Relaxed structures from a DFT study of interstitial O near the interface of SiO2 on Si3N4

They can include metastable forms and reference structures, such as a clean host or a free molecule. Learned potentials proposed many of the starting structures, and made any amorphous part.

A periodic cell (H11N81O76Si97, charge -1, net moment 1 μB), relaxed in HSE06:
265
Lattice="11.3 0 0 0 11.3 0 0.0291 0.0511 25.4063" pbc="T T T"
O 6.331 10.159 0.129
Si 6.89 8.636 0.238
N 1.82 6.493 0.344
Si 3.241 9.747 0.294
O 10.513 10.603 0.327
O 9.014 5.933 0.367
N 10.745 7.884 0.43
Si 9.661 2.271 0.699
O 5.011 5.945 0.806
N 4.218 8.39 0.809
O 11.112 2.967 0.942
N 1.701 9.287 0.865
Si 1.179 2.04 1.065
Si 6.143 4.822 1.099
N 3.809 11.164 1.071
N 8.331 3.118 1.296
Si 3.503 3.85 1.325
Si 5.54 10.931 1.271
Si 10.034 6.636 1.408
N 6.3 1.059 1.61
O 2.584 2.559 1.677
N 5.112 3.534 1.729
N 9.292 0.893 1.836
N 6.653 7.981 1.825
Si 10.646 11.147 1.885
N 11.23 5.529 1.997
Si 1.55 6.156 1.965
Si 7.804 1.62 2.079
N 0.701 0.901 2.217
N 2.734 4.981 2.327
N 7.136 5.302 2.436
Si 5.061 8.439 2.373
Si 1.334 9.215 2.565
Si 5.549 2.175 2.718
Si 8.064 3.914 2.808
N 11.012 9.787 2.846
N 5.235 10.08 2.786
N 9.18 7.127 2.893
H 10.303 9.069 2.942
Si 3.785 11.043 2.867
Si 7.426 6.944 2.953
N 1.508 7.566 3.069
N 7.103 2.566 3.411
Si 11.012 4.636 3.452
H 3.653 6.923 3.486
N 2.414 10.208 3.49
N 4.337 1.284 3.613
N 0.906 3.441 3.735
N 9.524 3.866 3.732
N 4.442 7.515 3.693
Si 0.738 1.709 3.833
Si 2.409 4.258 3.842
H 9.761 1.891 4.128
N 10.501 1.293 4.46
Si 9.69 6.73 4.528
N 11.199 6.016 4.63
N 6.865 7.398 4.573
N 2.457 5.688 4.714
Si 1.383 6.938 4.718
N 2.001 1.159 4.888
N 3.467 3.544 4.976
Si 3.563 1.881 5.088
N 8.472 5.567 5.106
Si 1.937 10.733 5.087
H 7.468 2.461 5.224
Si 5.287 7.228 5.163
Si 9.074 4.035 5.457
N 0.374 10.424 5.657
Si 10.328 0.318 5.797
N 9.302 7.791 5.832
Si 3.353 5.009 5.945
Si 7.825 6.864 5.916
N 8.134 2.709 5.962
N 4.915 5.68 6.008
N 1.904 7.715 6.198
N 3.137 10.151 6.195
H 5.646 10.71 6.254
N 8.975 10.683 6.294
H 10.882 5.032 6.373
N 4.252 1.542 6.639
N 10.221 4.316 6.644
N 5.119 8.297 6.553
Si 3.405 8.537 6.786
Si 9.343 9.085 6.894
Si 4.393 11.129 6.876
N 10.78 0.835 7.338
N 2.322 5.179 7.343
Si 5.85 5.278 7.42
N 7.046 6.571 7.387
Si 0.405 10.634 7.368
Si 7.555 2.48 7.563
N 6.143 3.552 7.619
Si 1.874 6.799 7.726
N 7.758 9.163 7.761
Si 8.081 10.897 7.804
N 6.884 0.856 7.897
Si 6.38 8.149 7.865
N 10.81 9.276 7.922
Si 4.745 2.563 8.04
N 1.685 0.197 8.112
N 0.653 3.137 8.223
Si 10.32 3.775 8.227
N 3.217 7.69 8.302
Si 0.577 1.477 8.445
N 9.023 2.677 8.506
Si 2.005 4.063 8.598
N 4.326 10.806 8.587
N 3.34 3.116 8.839
N 4.961 5.55 8.831
N 0.613 6.954 8.9
Si 5.729 0.369 9.184
Si 0.289 8.607 9.278
Si 2.711 10.911 9.332
N 8.955 11.152 9.264
Si 4.341 7.016 9.429
N 10.242 4.873 9.542
N 5.659 8.149 9.47
N 5.18 1.87 9.63
H 5.304 4.975 9.591
Si 9.491 1.464 9.669
N 1.754 9.531 9.826
N 11.191 1.303 10.043
N 1.726 4.849 10.106
H 9.496 4.665 10.19
Si 0.261 5.752 10.163
N 6.481 10.66 10.289
Si 3.672 2.305 10.359
N 2.648 0.904 10.524
Si 8.048 11.223 10.716
N 8.333 1.637 10.917
N 10.93 8.709 10.852
Si 5.876 9.158 10.851
N 3.873 6.485 11.002
H 8.805 7.096 10.962
Si 1.054 0.96 11.31
Si 2.921 5.02 11.304
Si 1.192 9.257 11.434
N 3.671 3.488 11.654
Si 9.97 7.576 11.717
N 11.16 6.279 11.784
O 7.058 8.816 11.94
N 4.458 9.142 11.892
N 0.955 10.741 12.187
Si 3.745 7.614 12.292
O 1.101 2.068 12.444
N 2.032 8.031 12.38
N 8.572 10.955 12.351
Si 8.689 1.431 12.566
O 2.218 5.436 12.721
N 10.049 2.337 12.893
Si 1.131 6.629 12.894
O 5.543 4.645 13.012
Si 7.353 10.019 13.043
N 5.947 11.059 13.049
Si 4.347 3.539 13.292
N 9.552 8.206 13.259
Si 4.512 10.193 13.315
H 10.139 8.996 13.506
O 3.185 11.069 13.541
O 7.564 1.867 13.652
O 4.971 2.124 13.689
N 4.618 7.01 13.735
O 7.401 6.748 13.844
Si 1.586 10.843 13.765
Si 0.114 2.101 13.898
Si 5.972 5.921 13.915
Si 6.18 1.146 14.011
O 0.825 0.709 14.512
O 0.895 3.4 14.519
O 0.758 6.92 14.455
Si 8.353 7.949 14.461
O 3.432 3.856 14.629
O 1.315 9.5 14.628
N 7.492 9.441 14.66
N 4.778 9.498 14.893
O 10.217 2.029 15.143
Si 4.438 7.878 15.218
O 6.204 5.173 15.343
Si 1.424 8.089 15.389
O 6.21 0.494 15.508
Si 2.124 3.419 15.529
Si 6.192 10.151 15.643
O 2.939 7.664 15.738
O 9.074 7.746 15.894
O 2.349 1.951 16.267
O 5.515 7.374 16.346
Si 10.236 1.973 16.708
O 1.612 4.498 16.682
Si 6.29 5.988 16.726
O 10.465 5.828 16.85
O 0.771 8.286 16.851
O 8.751 1.557 17.171
Si 9.261 6.829 17.209
O 0.051 0.963 17.315
O 6.102 9.925 17.261
Si 1.649 0.932 17.365
O 10.59 3.368 17.434
Si 0.168 4.698 17.435
O 7.772 6.174 17.357
O 1.963 10.603 17.461
O 5.459 5.118 17.76
Si 1.207 9.283 18.064
O 4.685 2.781 18.381
Si 7.98 1.782 18.543
O 7.269 3.24 18.615
O 9.623 7.581 18.618
Si 5.828 10.765 18.625
O 6.85 0.678 18.698
O 2.255 1.562 18.741
Si 5.798 3.9 18.743
O 11.103 9.732 18.744
O 4.381 0.162 18.796
O 0.407 5.113 18.97
Si 3.813 1.642 19.131
O 2.082 8.408 19.159
Si 9.973 8.883 19.528
O 9.029 1.51 19.736
O 8.565 9.623 19.79
O 6.034 9.841 19.952
O 5.726 4.623 20.184
O 3.837 6.591 20.199
Si 2.497 7.492 20.449
Si 0.694 4.998 20.534
O 3.901 2.136 20.669
O 1.803 3.835 20.727
O 1.317 6.46 20.924
Si 7.37 9.857 20.867
O 10.596 8.762 21.041
Si 4.828 5.628 21.069
Si 8.957 0.998 21.259
O 10.64 4.581 21.375
Si 3.107 3.269 21.494
O 7.657 11.332 21.529
O 10.23 0.074 21.628
O 2.872 8.48 21.694
O 3.962 4.572 21.949
O 5.789 6.54 21.976
O 7.28 8.708 22.012
O 8.961 2.408 22.067
Si 10.837 9.966 22.129
O 1.114 10.273 22.366
Si 10.034 3.551 22.501
O 2.654 2.482 22.807
Si 6.816 7.4 22.868
Si 2.193 9.219 22.948
O 11.281 2.686 23.034
O 8.089 6.472 23.274
O 10.146 9.464 23.499
Si 1.412 2.951 23.69
O 9.322 4.314 23.742
O 1.46 4.628 23.77
O 1.294 8.156 23.786
O 3.696 6.557 24.013
O 3.231 9.837 24.048
N 6.131 7.791 24.393
Si 8.334 5.373 24.452
Si 2.559 5.516 24.584
H 9.565 1.825 24.74
O 1.529 1.895 24.915
O 6.926 4.781 25.037
Si 4.723 7.179 25.14
Si 9.979 9.282 25.088
O 3.381 4.252 25.183
Si 1.098 8.008 25.378
O 8.463 8.894 25.356

A periodic cell (H11N81O76Si97, charge -2), relaxed in HSE06:
265
Lattice="11.3 0 0 0 11.3 0 0.0291 0.0511 25.4063" pbc="T T T"
O 6.313 10.168 0.136
Si 6.873 8.647 0.242
N 1.801 6.498 0.349
Si 3.224 9.75 0.303
O 10.495 10.612 0.325
O 9.004 5.937 0.359
N 10.725 7.89 0.429
Si 9.637 2.278 0.7
O 5.002 5.949 0.797
N 4.202 8.393 0.812
O 11.089 2.973 0.935
N 1.683 9.292 0.869
Si 1.157 2.047 1.062
Si 6.132 4.824 1.094
N 3.789 11.167 1.076
N 8.31 3.126 1.299
Si 3.485 3.856 1.325
Si 5.518 10.937 1.28
Si 10.016 6.64 1.412
N 6.279 1.065 1.612
O 2.566 2.563 1.666
N 5.096 3.539 1.723
N 9.268 0.898 1.83
N 6.638 7.987 1.826
Si 10.625 11.154 1.887
N 11.21 5.532 1.998
Si 1.53 6.16 1.971
Si 7.782 1.628 2.082
N 0.679 0.908 2.212
N 2.716 4.984 2.327
N 7.12 5.308 2.431
Si 5.044 8.442 2.378
Si 1.314 9.219 2.572
Si 5.526 2.18 2.721
Si 8.046 3.921 2.816
N 10.991 9.792 2.842
N 5.214 10.084 2.791
N 9.161 7.132 2.893
Si 3.762 11.048 2.878
Si 7.407 6.949 2.958
H 10.28 9.08 2.957
N 1.484 7.569 3.071
N 7.08 2.573 3.411
Si 10.991 4.64 3.458
H 3.632 6.922 3.479
N 2.39 10.214 3.493
N 4.314 1.29 3.612
N 0.886 3.444 3.727
N 9.504 3.869 3.738
N 4.423 7.51 3.686
Si 0.716 1.712 3.838
Si 2.389 4.26 3.845
H 9.745 1.905 4.146
N 10.48 1.293 4.46
Si 9.669 6.734 4.535
N 11.177 6.016 4.63
N 6.84 7.402 4.571
N 2.435 5.691 4.713
Si 1.361 6.94 4.728
N 1.98 1.161 4.882
N 3.444 3.545 4.974
Si 3.54 1.882 5.1
N 8.448 5.572 5.101
Si 1.908 10.736 5.101
H 7.447 2.463 5.228
Si 5.259 7.225 5.165
Si 9.05 4.041 5.471
N 0.347 10.431 5.666
Si 10.312 0.332 5.816
N 9.282 7.794 5.833
Si 7.802 6.871 5.918
N 8.111 2.713 5.963
Si 3.324 5.01 5.954
N 4.889 5.677 6
N 1.873 7.715 6.201
N 3.108 10.15 6.192
H 5.596 10.709 6.261
N 8.956 10.685 6.28
H 10.855 5.034 6.405
N 5.086 8.295 6.544
N 4.222 1.543 6.64
N 10.186 4.323 6.665
Si 3.375 8.543 6.796
Si 9.329 9.092 6.902
Si 4.35 11.13 6.898
N 2.288 5.178 7.343
N 10.763 0.849 7.352
Si 5.822 5.272 7.418
N 7.016 6.57 7.38
Si 0.379 10.642 7.387
Si 7.517 2.48 7.566
N 6.111 3.552 7.608
Si 1.843 6.798 7.735
N 7.725 9.164 7.735
Si 8.038 10.904 7.774
N 6.841 0.857 7.876
Si 6.348 8.152 7.854
N 10.79 9.274 7.932
N 1.659 0.189 8.125
Si 4.718 2.559 8.056
N 0.631 3.136 8.226
Si 10.296 3.762 8.248
N 3.188 7.687 8.301
Si 0.569 1.474 8.493
N 8.968 2.693 8.521
Si 1.987 4.055 8.607
N 4.283 10.797 8.593
N 3.322 3.118 8.84
N 4.928 5.545 8.823
N 0.592 6.956 8.914
Si 5.685 0.356 9.181
N 8.918 11.161 9.217
Si 0.28 8.617 9.303
Si 4.313 7.009 9.427
N 5.628 8.138 9.447
Si 2.656 10.958 9.404
N 5.16 1.865 9.629
H 5.233 4.943 9.577
N 10.239 4.86 9.562
Si 9.444 1.467 9.67
N 1.724 9.535 9.85
N 11.133 1.346 10.049
N 1.723 4.847 10.116
H 9.444 4.732 10.169
Si 0.259 5.746 10.177
N 6.457 10.628 10.26
Si 3.618 2.257 10.372
N 2.592 0.92 10.545
Si 8.025 11.178 10.676
Si 5.84 9.138 10.831
N 10.911 8.707 10.871
N 8.346 1.568 10.971
N 3.864 6.49 11.004
H 8.807 7.069 10.982
Si 2.931 5.008 11.312
Si 1.166 9.293 11.466
Si 0.638 1.089 11.604
N 3.721 3.5 11.629
Si 9.975 7.562 11.729
N 11.161 6.265 11.803
O 6.991 8.719 11.923
N 4.437 9.157 11.883
N 8.597 10.756 12.244
Si 3.732 7.628 12.288
N 0.929 10.731 12.276
N 2.023 8.031 12.375
Si 8.912 1.182 12.547
O 1.456 2.045 12.643
N 10.509 1.548 12.654
O 2.225 5.432 12.728
Si 1.145 6.633 12.9
O 5.577 4.684 12.974
Si 7.351 9.933 12.99
N 6.003 11.04 13.023
Si 4.421 3.524 13.243
N 9.58 8.174 13.282
Si 4.54 10.217 13.294
H 10.107 9.024 13.46
O 3.251 11.126 13.531
O 5.208 2.187 13.633
O 7.828 1.683 13.667
N 4.634 7.027 13.731
Si 1.666 10.857 13.799
Si 0.235 2.002 13.946
Si 5.982 5.932 13.909
O 7.432 6.728 13.886
Si 6.347 1.128 13.96
O 0.812 6.919 14.475
Si 8.38 7.943 14.478
O 0.877 3.39 14.603
O 3.485 3.799 14.584
N 7.508 9.422 14.633
O 0.952 0.662 14.691
O 1.494 9.484 14.654
N 4.798 9.511 14.88
O 10.235 2.04 15.08
Si 4.476 7.89 15.216
O 6.183 5.161 15.337
Si 1.503 8.077 15.403
O 6.28 0.499 15.474
Si 2.179 3.433 15.515
Si 6.221 10.161 15.608
O 3.005 7.624 15.797
O 9.092 7.786 15.924
O 2.426 2.001 16.314
O 5.587 7.393 16.327
Si 10.268 2.02 16.645
O 1.694 4.547 16.666
Si 6.327 5.989 16.706
O 10.532 5.878 16.833
O 0.812 8.295 16.852
O 8.78 1.631 17.141
Si 9.298 6.834 17.204
O 6.122 9.943 17.234
O 0.066 1.021 17.307
Si 1.665 0.962 17.346
O 7.823 6.137 17.322
O 10.631 3.421 17.359
Si 0.234 4.732 17.389
O 1.968 10.63 17.473
O 5.498 5.154 17.775
Si 1.22 9.305 18.057
O 4.692 2.817 18.392
Si 8.01 1.807 18.516
O 7.282 3.255 18.634
O 9.632 7.568 18.635
Si 5.853 10.789 18.589
O 6.892 0.689 18.66
Si 5.815 3.925 18.748
O 11.104 9.734 18.734
O 4.413 0.197 18.775
O 2.261 1.566 18.752
O 0.444 5.112 18.945
Si 3.82 1.664 19.122
O 2.087 8.436 19.171
Si 9.983 8.882 19.523
O 9.055 1.516 19.714
O 8.575 9.621 19.789
O 6.045 9.865 19.923
O 5.736 4.641 20.195
O 3.833 6.602 20.201
Si 2.493 7.506 20.447
Si 0.7 5.005 20.51
O 3.906 2.145 20.67
O 1.804 3.843 20.731
Si 7.371 9.871 20.849
O 1.313 6.47 20.913
O 10.604 8.772 21.041
Si 4.825 5.641 21.07
Si 8.964 1.01 21.237
O 10.639 4.592 21.348
O 7.661 0.048 21.507
Si 3.109 3.275 21.492
O 10.231 0.085 21.627
O 2.864 8.482 21.705
O 3.961 4.58 21.95
O 8.959 2.422 22.043
O 5.776 6.558 21.981
O 7.263 8.73 22.004
Si 10.833 9.975 22.129
O 1.109 10.282 22.375
Si 10.029 3.568 22.478
O 2.648 2.494 22.808
Si 6.803 7.423 22.867
O 11.273 2.704 23.02
Si 2.183 9.223 22.956
O 8.077 6.496 23.273
O 10.135 9.474 23.497
Si 1.401 2.964 23.685
O 9.307 4.335 23.713
O 1.447 4.641 23.767
O 1.278 8.162 23.791
O 3.679 6.568 24.015
O 3.219 9.84 24.055
Si 8.323 5.386 24.443
N 6.114 7.807 24.392
Si 2.543 5.527 24.588
H 9.536 1.842 24.736
O 1.506 1.907 24.909
O 6.916 4.788 25.028
Si 4.71 7.189 25.14
Si 9.964 9.29 25.087
O 3.365 4.262 25.182
O 8.445 8.906 25.348
Si 1.08 8.014 25.383

A periodic cell (H11N81O76Si97, charge +2), relaxed in HSE06:
265
Lattice="11.3 0 0 0 11.3 0 0.0291 0.0511 25.4063" pbc="T T T"
O 8.429 8.822 0.002
O 6.314 10.123 0.147
N 1.803 6.459 0.314
Si 6.883 8.607 0.252
Si 3.221 9.717 0.307
O 10.51 10.577 0.333
O 8.995 5.896 0.381
N 10.73 7.862 0.452
Si 9.653 2.222 0.673
O 4.991 5.918 0.805
N 4.2 8.355 0.822
N 1.682 9.258 0.872
O 11.084 2.936 0.964
Si 1.158 2.012 1.059
Si 6.117 4.788 1.061
N 3.783 11.125 1.104
N 8.296 3.051 1.236
Si 3.49 3.809 1.294
Si 5.51 10.881 1.282
Si 10.026 6.601 1.399
N 6.261 1.011 1.612
O 2.561 2.53 1.683
N 5.094 3.494 1.713
N 9.28 0.857 1.86
Si 1.547 6.117 1.925
N 6.646 7.949 1.85
Si 10.639 11.104 1.879
Si 7.771 1.565 2.04
N 11.224 5.503 1.988
N 0.677 0.876 2.227
N 2.729 4.947 2.303
N 7.115 5.254 2.415
Si 5.043 8.393 2.371
Si 1.318 9.178 2.557
Si 5.522 2.137 2.708
Si 8.036 3.858 2.723
N 5.214 10.028 2.811
Si 7.422 6.883 2.925
N 9.168 7.055 2.93
H 10.288 9.035 2.922
N 10.998 9.756 2.866
Si 3.77 10.994 2.886
N 1.511 7.524 3.033
N 7.091 2.528 3.378
Si 10.993 4.617 3.425
H 3.715 6.793 3.451
N 2.392 10.161 3.512
N 4.322 1.234 3.64
N 0.878 3.421 3.735
N 9.472 3.883 3.675
N 4.449 7.443 3.694
H 9.699 1.478 3.811
Si 0.704 1.695 3.82
Si 2.398 4.208 3.798
N 10.453 1.325 4.464
N 11.21 5.988 4.642
Si 9.709 6.713 4.558
Si 1.408 6.897 4.649
N 6.885 7.219 4.608
N 2.457 5.628 4.694
N 1.95 1.134 4.902
N 3.464 3.49 4.937
Si 3.527 1.833 5.091
Si 1.893 10.708 5.074
H 7.343 2.418 5.169
Si 5.273 7.131 5.157
N 8.577 5.513 5.294
Si 9.033 3.874 5.361
N 0.329 10.399 5.667
Si 10.287 0.315 5.769
N 7.988 2.668 5.93
Si 3.346 4.925 5.906
N 9.283 7.785 5.861
N 4.889 5.627 6.036
Si 7.836 6.82 5.995
N 1.962 7.694 6.101
H 10.973 4.748 6.196
N 3.077 10.156 6.235
N 8.926 10.696 6.282
H 5.534 10.661 6.449
N 10.273 4.071 6.493
N 5.111 8.245 6.526
N 4.147 1.541 6.706
Si 3.403 8.538 6.734
Si 9.308 9.105 6.892
Si 4.265 11.144 6.991
N 10.778 0.879 7.288
N 2.314 5.113 7.318
N 7.01 6.531 7.447
Si 0.38 10.673 7.352
Si 7.423 2.452 7.533
Si 5.786 5.25 7.47
Si 1.924 6.76 7.569
N 6.039 3.525 7.685
N 7.706 9.146 7.731
Si 7.963 10.885 7.749
N 6.768 0.845 7.927
Si 6.34 8.124 7.872
N 10.776 9.343 7.956
Si 4.632 2.548 8.117
Si 10.23 3.701 8.134
N 1.638 0.185 8.182
N 0.566 3.157 8.315
N 3.19 7.683 8.267
Si 0.543 1.478 8.441
N 8.911 2.655 8.453
Si 1.937 4.098 8.641
N 0.587 6.968 8.597
N 4.205 10.822 8.714
N 3.216 3.098 8.926
N 4.88 5.537 8.874
Si 0.415 8.584 9.123
N 8.876 11.134 9.176
Si 5.647 0.357 9.253
N 10.122 4.901 9.341
Si 4.286 7.022 9.45
N 5.607 8.144 9.471
Si 2.614 10.964 9.467
Si 9.399 1.429 9.573
H 5.23 4.976 9.642
H 9.197 5.242 9.565
N 5.045 1.838 9.716
Si 0.115 5.871 9.813
N 1.708 9.511 9.901
N 11.084 1.231 9.975
N 1.584 4.977 10.131
N 6.459 10.623 10.291
Si 3.53 2.289 10.446
N 2.39 0.958 10.702
Si 8.046 11.151 10.669
N 11.116 8.265 10.752
N 10.635 7.041 10.94
Si 5.844 9.125 10.869
N 8.438 1.549 10.961
N 3.812 6.522 11.042
Si 2.849 5.062 11.337
Si 0.632 0.794 11.393
Si 1.233 9.097 11.519
N 3.602 3.509 11.68
O 7.017 8.73 11.947
N 4.431 9.148 11.938
H 8.784 5.675 12.188
N 8.721 10.721 12.21
N 0.923 10.559 12.284
Si 3.746 7.611 12.389
Si 9.086 1.146 12.476
Si 9.852 6.627 12.487
N 1.966 7.886 12.49
N 10.798 1.53 12.593
O 2.313 5.367 12.842
O 5.505 4.814 12.979
Si 7.431 9.947 12.999
N 6.09 11.084 12.986
O 11.15 5.882 13.1
Si 4.466 3.564 13.242
N 9.458 8.018 13.348
H 10.093 8.805 13.317
Si 4.622 10.265 13.316
Si 1.316 6.513 13.369
O 5.398 2.277 13.458
O 3.26 11.137 13.467
O 8.034 1.654 13.614
Si 1.729 10.701 13.817
Si 6.491 1.194 13.886
N 4.557 7.089 13.885
Si 5.908 5.975 14.036
O 7.337 6.805 14.044
Si 0.102 1.821 14.155
O 1.158 3.027 14.229
O 0.909 0.497 14.619
O 3.571 3.687 14.616
Si 8.317 8.001 14.641
O 1.704 9.392 14.726
N 7.587 9.543 14.666
O 1.353 6.824 14.926
N 4.908 9.619 14.893
O 10.204 2.056 15.179
O 6.373 0.641 15.416
Si 2.229 3.247 15.446
O 6.112 5.131 15.407
Si 4.617 8.024 15.366
Si 6.308 10.317 15.643
Si 1.778 8.143 15.743
O 9.08 7.853 16.044
O 3.284 7.906 16.249
O 2.434 1.836 16.251
O 5.827 7.46 16.316
O 1.53 4.323 16.476
Si 10.2 2.016 16.793
O 10.602 5.915 16.823
Si 6.402 5.983 16.76
O 0.855 8.373 17.011
O 8.73 1.552 17.198
O 6.167 10.083 17.241
O 0.091 1.076 17.323
O 7.923 6.038 17.304
Si 9.349 6.828 17.27
O 10.466 3.467 17.393
Si 0.203 4.69 17.384
Si 1.69 0.971 17.451
O 1.956 10.665 17.622
O 5.538 5.251 17.864
Si 1.212 9.359 18.256
O 4.712 2.875 18.377
Si 7.981 1.832 18.594
O 7.307 3.305 18.629
Si 5.826 10.844 18.647
O 9.677 7.535 18.696
O 4.374 0.241 18.755
O 6.826 0.769 18.779
O 2.284 1.704 18.763
Si 5.836 3.967 18.791
O 11.065 9.774 18.84
O 0.561 5.027 18.905
Si 3.856 1.73 19.141
O 2.094 8.476 19.302
Si 9.953 8.866 19.597
O 9.065 1.523 19.741
O 8.526 9.578 19.799
O 6.009 9.881 19.941
O 3.832 6.562 20.24
O 5.742 4.613 20.257
Si 0.731 4.96 20.506
Si 2.507 7.471 20.521
O 3.971 2.167 20.688
O 1.844 3.819 20.757
O 1.299 6.439 20.908
Si 7.339 9.865 20.875
Si 4.829 5.619 21.126
O 10.569 8.737 21.1
Si 8.959 0.998 21.269
O 10.65 4.54 21.304
Si 3.143 3.259 21.535
O 7.653 11.34 21.515
O 10.224 0.065 21.641
O 2.896 8.429 21.776
O 3.972 4.567 22.02
O 5.787 6.545 22.01
O 7.24 8.732 22.031
O 8.946 2.41 22.068
Si 10.826 9.962 22.156
O 1.11 10.261 22.37
Si 10.037 3.547 22.467
O 2.661 2.438 22.818
Si 6.815 7.41 22.881
O 11.272 2.668 23.009
Si 2.181 9.213 22.973
O 8.1 6.497 23.287
O 10.121 9.462 23.52
Si 1.402 2.917 23.669
O 9.339 4.327 23.714
O 1.451 4.596 23.749
O 1.256 8.157 23.794
O 3.688 6.54 24.007
O 3.216 9.828 24.074
Si 8.334 5.365 24.431
N 6.127 7.768 24.416
Si 2.553 5.484 24.55
H 9.592 1.744 24.724
O 1.496 1.872 24.912
O 6.921 4.766 25.016
Si 4.71 7.155 25.133
Si 9.965 9.257 25.097
O 3.373 4.221 25.16
Si 1.08 7.98 25.375
